Relaxed surfaces of Ca3CdO4 (Pm-3m)

Miller indices refer to the conventional cell with roughly a = 4.8 Å. A slab's termination, or an adsorbate's site, needn't be the most stable one. Unless it was free, the lattice is the bulk crystal's, which may come from another functional.

A (100) slab (9 Ca, 3 Cd and 12 O atoms), relaxed in r2SCAN with the first 8 atoms held:
24
Lattice="4.7687 0 0 0 4.7687 0 0 0 26.9418" pbc="T T F"
Cd 0 0 12.279
O 2.384 0 12.279
O 0 2.384 12.279
Ca 2.384 2.384 12.279
O 0 0 14.663
Ca 2.384 0 14.663
Ca 0 2.384 14.663
O 2.384 2.384 14.663
O 2.384 0 7.538
O 0 2.384 7.538
Ca 2.384 2.384 7.463
Cd 0 0 7.584
O 0 0 9.918
Ca 2.384 0 9.891
Ca 0 2.384 9.891
O 2.384 2.384 9.857
Ca 2.384 2.384 17.037
Cd 0 0 17.063
O 2.384 0 17.053
O 0 2.384 17.053
O 0 0 19.406
Ca 2.384 0 19.383
Ca 0 2.384 19.383
O 2.384 2.384 19.375

A (110) slab (12 Ca, 4 Cd and 16 O atoms), relaxed in r2SCAN:
32
Lattice="4.7687 0 0 0 6.744 0 0 0 28.508" pbc="T T F"
O 0 4.986 7.673
Ca 2.384 4.959 7.677
O 2.384 6.612 9.217
Ca 0 6.673 9.213
Cd 0 3.478 9.269
O 2.384 3.455 9.282
O 0 1.749 10.732
Ca 2.384 1.686 10.735
O 0 5.14 10.975
Ca 2.384 5.077 10.961
Cd 0 0.024 12.586
O 2.384 0.038 12.573
Ca 0 3.363 12.564
O 2.384 3.362 12.575
O 0 1.659 14.216
Ca 2.384 1.692 14.225
O 0 5.031 14.292
Ca 2.384 5.064 14.283
Cd 0 3.396 15.922
O 2.384 3.41 15.935
Ca 0 6.735 15.944
O 2.384 6.734 15.933
Ca 2.384 1.705 17.547
O 0 1.768 17.533
O 0 5.121 17.776
Ca 2.384 5.058 17.773
Cd 0 0.106 19.239
O 2.384 0.083 19.226
O 2.384 3.24 19.291
Ca 0 3.301 19.295
O 0 1.614 20.835
Ca 2.384 1.587 20.831

A (310) slab (21 Ca, 7 Cd and 28 O atoms), relaxed in r2SCAN with the first 20 atoms held:
56
Lattice="4.7687 0 0 0 15.08 0 0 0 25.576" pbc="T T F"
Ca 0 4.524 11.28
O 2.384 4.524 11.28
Cd 0 12.064 11.28
O 2.384 12.064 11.28
O 0 2.262 12.034
Ca 2.384 2.262 12.034
O 0 9.802 12.034
Ca 2.384 9.802 12.034
Ca 0 0 12.788
O 2.384 0 12.788
Cd 0 7.54 12.788
O 2.384 7.54 12.788
O 0 5.278 13.542
Ca 2.384 5.278 13.542
O 0 12.818 13.542
Ca 2.384 12.818 13.542
Cd 0 3.016 14.296
O 2.384 3.016 14.296
Ca 0 10.556 14.296
O 2.384 10.556 14.296
O 0 0.525 7.551
Ca 2.384 0.518 7.555
O 2.384 5.872 8.311
O 2.384 13.53 8.345
Cd 0 5.829 8.37
Ca 0 13.497 8.352
O 0 3.752 9.098
Ca 2.384 3.766 9.065
O 0 11.293 9.056
Ca 2.384 11.304 9.074
Cd 0 1.489 9.607
O 2.384 1.487 9.655
Ca 0 9.127 9.812
O 2.384 9.135 9.85
O 0 6.831 10.413
Ca 2.384 6.868 10.405
O 0 14.31 10.553
Ca 2.384 14.324 10.565
O 0 8.291 14.987
Ca 2.384 8.315 15.01
O 0 0.638 15.214
Ca 2.384 0.665 15.205
Cd 0 13.477 15.738
O 2.384 13.487 15.753
Ca 0 6.055 15.932
O 2.384 6.083 15.975
O 0 3.74 16.471
Ca 2.384 3.753 16.47
O 0 11.325 16.53
Ca 2.384 11.356 16.58
Cd 0 9.151 17.206
O 2.384 9.166 17.218
Ca 0 1.652 17.279
O 2.384 1.689 17.257
O 0 7.114 18.021
Ca 2.384 7.155 18.059

A (210) slab (15 Ca, 5 Cd and 20 O atoms), relaxed in r2SCAN with the first 16 atoms held:
40
Lattice="4.7687 0 0 0 10.6632 0 0 0 24.6169" pbc="T T F"
Cd 0 2.133 10.709
O 2.384 2.133 10.709
O 0 7.464 10.709
Ca 2.384 7.464 10.709
O 0 0 11.775
Ca 2.384 0 11.775
Ca 0 5.332 11.775
O 2.384 5.332 11.775
O 0 3.199 12.842
Ca 2.384 3.199 12.842
Cd 0 8.531 12.842
O 2.384 8.531 12.842
Ca 0 1.066 13.908
O 2.384 1.066 13.908
O 0 6.398 13.908
Ca 2.384 6.398 13.908
O 0 8.322 7.548
Ca 2.384 8.264 7.529
O 2.384 3.037 7.585
Ca 0 3.069 7.561
Cd 0 6.429 8.647
O 0 1.121 8.653
Ca 2.384 1.108 8.658
O 2.384 6.42 8.659
O 0 4.319 9.495
Ca 2.384 4.298 9.51
Ca 0 9.589 9.518
O 2.384 9.559 9.49
Cd 0 4.277 15.134
O 2.384 4.275 15.088
O 0 9.597 15.076
Ca 2.384 9.556 15.088
O 0 2.121 15.964
Ca 2.384 2.117 15.996
Ca 0 7.428 15.988
O 2.384 7.394 15.969
O 2.384 0.137 17.041
Cd 0 0.18 16.988
O 0 5.472 17.063
Ca 2.384 5.485 17.064
